Relaxed point defects in SmBi2O4Br (P4/mmm)

Each is one defect in a periodic cell, named by the atoms that it adds and removes. Nearby atoms may have rearranged, and its site needn't be the most stable one. Unless it was free, the lattice is the bulk crystal's, which may come from another functional.

Ag in place of one Bi atom (AgBi15Br8O32Sm8, charge -2), loosely relaxed in r2SCAN:
64
Lattice="-7.8388 -7.8388 0 7.8388 -7.8388 0 0 -7.8388 9.3041" pbc="T T T"
Sm 0.023 -15.656 0.039
Sm 0.023 -11.781 0.04
Sm 3.894 -11.782 0.041
Sm -3.911 -11.749 0.015
Sm -3.943 -7.817 0.039
Sm -0.009 -7.849 0.018
Sm 3.927 -7.849 0.016
Sm -0.01 -3.911 0.017
O -0.169 -13.719 1.316
O 1.957 -11.589 1.312
O -5.881 -8.014 1.311
O -3.754 -5.88 1.318
O 1.958 -7.841 1.422
O -0.002 -5.88 1.423
O 3.923 -5.88 1.42
O 1.958 -3.916 1.419
O -1.978 -11.725 1.452
O -3.883 -9.816 1.453
O -0.038 -9.783 1.454
O 3.957 -9.783 1.455
O -1.948 -7.873 1.453
O 5.863 -7.874 1.452
O -1.946 -3.887 1.453
O -0.037 -1.977 1.453
Bi -1.914 -13.719 2.508
Bi -5.88 -9.755 2.508
Bi 1.959 -9.845 2.5
Bi -2.007 -5.881 2.507
Bi 1.961 -5.878 2.496
Ag 1.959 -13.721 2.55
Bi -1.962 -9.8 2.551
Bi 5.879 -9.799 2.553
Br 0.04 -15.641 4.647
Br 3.874 -15.638 4.638
Br 0.045 -11.796 4.642
Br 3.87 -11.799 4.639
Br 0.001 -19.602 4.681
Br -3.919 -15.689 4.685
Br -3.92 -11.76 4.686
Br 0.002 -7.847 4.684
Bi -5.881 -13.719 6.735
Bi -1.961 -17.636 6.792
Bi 1.957 -17.643 6.783
Bi -1.969 -13.717 6.78
Bi 1.957 -13.719 6.786
Bi 5.884 -13.718 6.782
Bi -1.964 -9.8 6.792
Bi 1.956 -9.794 6.785
O 0.01 -21.557 7.828
O 1.959 -19.611 7.828
O -5.88 -15.666 7.827
O -3.932 -13.718 7.827
O -1.961 -19.597 7.872
O -3.921 -17.639 7.871
O -0.002 -17.634 7.873
O 3.916 -17.637 7.874
O -1.958 -15.677 7.873
O 1.959 -15.68 7.88
O 5.876 -15.678 7.872
O -0.006 -13.718 7.878
O 3.921 -13.718 7.877
O -1.959 -11.759 7.874
O 1.959 -11.757 7.879
O -0.004 -9.803 7.871

Ag in place of one Bi atom (AgBi15Br8O32Sm8), loosely relaxed in r2SCAN:
64
Lattice="-7.8388 -7.8388 0 7.8388 -7.8388 0 0 -7.8388 9.3041" pbc="T T T"
Sm -3.923 -11.763 0.02
Sm 0.002 -7.834 0.019
Sm 3.917 -7.835 0.02
Sm 0.002 -3.924 0.019
O -0.022 -13.72 1.409
O -1.959 -11.768 1.449
O 1.957 -11.738 1.41
O -3.927 -9.796 1.449
O 0.01 -9.802 1.447
O 3.912 -9.803 1.449
O -5.882 -7.86 1.411
O -1.964 -7.831 1.447
O 5.88 -7.832 1.449
O -3.901 -5.881 1.414
O -1.965 -3.933 1.447
O 0.009 -1.959 1.447
O 1.958 -7.845 1.462
O -0.002 -5.88 1.464
O 3.922 -5.881 1.464
O 1.958 -3.916 1.462
Ag 1.958 -13.719 1.746
Bi -1.958 -9.8 2.54
Bi 5.88 -9.802 2.539
Bi -1.954 -13.72 2.558
Bi -5.877 -9.795 2.564
Bi 1.961 -9.807 2.564
Bi -1.964 -5.881 2.562
Bi 1.96 -5.881 2.558
Br -3.921 -11.76 4.648
Br -0.003 -7.842 4.646
Br 3.92 -7.839 4.649
Br 0 -3.919 4.643
Br -0.013 -15.692 4.681
Br -0.016 -11.753 4.682
Br 3.933 -11.75 4.684
Br -3.908 -7.854 4.684
Bi -1.963 -17.637 6.77
Bi 1.956 -17.622 6.779
Bi -5.883 -13.718 6.78
Bi -1.947 -13.718 6.787
Bi 1.958 -13.719 6.773
Bi 5.86 -13.718 6.785
Bi -1.964 -9.8 6.771
Bi 1.956 -9.815 6.781
O -0.005 -21.557 7.871
O -1.966 -19.595 7.879
O 1.957 -19.596 7.874
O -3.922 -17.641 7.879
O -0.003 -17.631 7.878
O 3.916 -17.634 7.879
O -5.88 -15.678 7.874
O -1.955 -15.679 7.879
O 1.96 -15.674 7.889
O 5.873 -15.679 7.879
O -3.923 -13.718 7.872
O 0.003 -13.718 7.886
O 3.912 -13.718 7.887
O -1.956 -11.757 7.88
O 1.96 -11.763 7.889
O -0.003 -9.804 7.877
Sm -0.023 -19.577 9.281
Sm -3.898 -15.697 9.28
Sm -3.9 -11.739 9.281
Sm -0.023 -7.86 9.28

Ag in place of one Bi atom (AgBi15Br8O32Sm8, charge -1, atomic moments summing to 0.9 μB), loosely relaxed in r2SCAN:
64
Lattice="-7.8388 -7.8388 0 7.8388 -7.8388 0 0 -7.8388 9.3041" pbc="T T T"
Sm -3.917 -11.754 0.02
Sm -0.008 -11.752 0.003
Sm 3.924 -11.753 0.005
Sm -3.915 -7.846 0.005
Sm -0.005 -7.842 0.019
Sm 3.922 -7.843 0.02
Sm -0.005 -3.917 0.019
Sm -0.008 -0.009 0.002
O -0.117 -13.72 1.361
O 1.957 -11.644 1.363
O -5.882 -7.957 1.364
O 1.958 -7.843 1.443
O -3.807 -5.881 1.365
O -0.002 -5.88 1.445
O 3.923 -5.881 1.444
O 1.958 -3.919 1.444
O -1.97 -11.746 1.455
O -3.903 -9.809 1.457
O -0.015 -9.791 1.454
O 3.936 -9.791 1.456
O -1.953 -7.854 1.454
O 5.869 -7.856 1.455
O -1.953 -3.909 1.454
O -0.015 -1.971 1.454
Ag 1.957 -13.72 1.877
Bi -1.937 -13.72 2.536
Bi -5.879 -9.78 2.536
Bi -1.959 -9.8 2.549
Bi 1.96 -9.822 2.536
Bi 5.88 -9.801 2.549
Bi -1.981 -5.881 2.537
Bi 1.96 -5.881 2.532
Br 0.007 -19.598 4.675
Br -3.928 -15.677 4.676
Br 0.004 -15.679 4.683
Br 3.917 -15.681 4.685
Br -3.926 -11.759 4.676
Br 0.003 -11.763 4.68
Br 3.915 -11.763 4.682
Br 0.006 -7.839 4.67
Bi -1.964 -17.636 6.778
Bi 1.956 -17.632 6.788
Bi -5.882 -13.719 6.766
Bi -1.957 -13.718 6.786
Bi 1.957 -13.718 6.78
Bi 5.87 -13.718 6.787
Bi -1.963 -9.799 6.778
Bi 1.957 -9.805 6.787
O 0.001 -21.557 7.857
O -1.964 -19.596 7.88
O 1.958 -19.603 7.859
O -3.921 -17.639 7.88
O -0.004 -17.633 7.878
O 3.917 -17.635 7.88
O -5.88 -15.673 7.859
O -1.958 -15.678 7.881
O 1.959 -15.675 7.887
O 5.875 -15.679 7.88
O -3.926 -13.718 7.857
O -0.001 -13.718 7.885
O 3.914 -13.718 7.886
O -1.958 -11.757 7.88
O 1.959 -11.761 7.887
O -0.004 -9.804 7.878
